Relaxed crystal structures

Ba2Ni3Ir5 (P6/mmm), relaxed in r2SCAN:
{"group": "P6/mmm", "cell": {"a": 4.261, "c": 13.334}, "sites": [["Ba", "2e", 0, 0, 0.2748], ["Ni", "1a", 0, 0, 0], ["Ni", "2d", "1/3", "2/3", 0.5], ["Ir", "1b", 0, 0, 0.5], ["Ir", "4h", "1/3", "2/3", 0.0945]]}

Ba2Ni3Ir5 (R-3m), relaxed in r2SCAN:
{"group": "R-3m", "cell": {"a": 5.404, "c": 62.207}, "sites": [["Ba", "6c", 0, 0, 0.0322], ["Ba", "6c", 0, 0, 0.0958], ["Ba", "6c", 0, 0, 0.1556], ["Ni", "3b", 0, 0, 0.5], ["Ni", "6c", 0, 0, 0.3657], ["Ni", "6c", 0, 0, 0.301], ["Ni", "6c", 0, 0, 0.4302], ["Ni", "6c", 0, 0, 0.2359], ["Ir", "9e", 0.5, 0, 0], ["Ir", "18h", 0.5005, 0.4995, 0.0646], ["Ir", "18h", 0.4988, 0.5012, 0.1288]]}

BaIr2 (P4332), relaxed in r2SCAN:
{"group": "P4_332", "cell": {"a": 6.745}, "sites": [["Ba", "4a", 0.125, 0.125, 0.125], ["Ir", "8c", 0.4023, 0.4023, 0.4023]]}

Ba2Ni3Ir5 (Pmc21), relaxed in r2SCAN:
{"group": "Pmc2_1", "cell": {"a": 4.329, "b": 6.109, "c": 31.298}, "sites": [["Ba", "2a", 0, 0.0985, 0], ["Ba", "2a", 0, 0.3873, 0.2788], ["Ba", "2b", 0.5, 0.1336, 0.3888], ["Ba", "2b", 0.5, 0.3884, 0.6662], ["Ni", "2a", 0, 0.0657, 0.74], ["Ni", "2a", 0, 0.3183, 0.0991], ["Ni", "2a", 0, 0.4405, 0.4609], ["Ni", "2b", 0.5, 0.1919, 0.5662], ["Ni", "2b", 0.5, 0.3182, 0.8483], ["Ni", "2b", 0.5, 0.4125, 0.0688], ["Ir", "2a", 0, 0.0921, 0.5991], ["Ir", "2a", 0, 0.1119, 0.1694], ["Ir", "2a", 0, 0.154, 0.8197], ["Ir", "2a", 0, 0.354, 0.8898], ["Ir", "2a", 0, 0.3936, 0.5451], ["Ir", "2b", 0.5, 0.0892, 0.7812], ["Ir", "2b", 0.5, 0.0873, 0.2091], ["Ir", "2b", 0.5, 0.116, 0.1175], ["Ir", "2b", 0.5, 0.4178, 0.4993], ["Ir", "2b", 0.5, 0.4086, 0.9283]]}
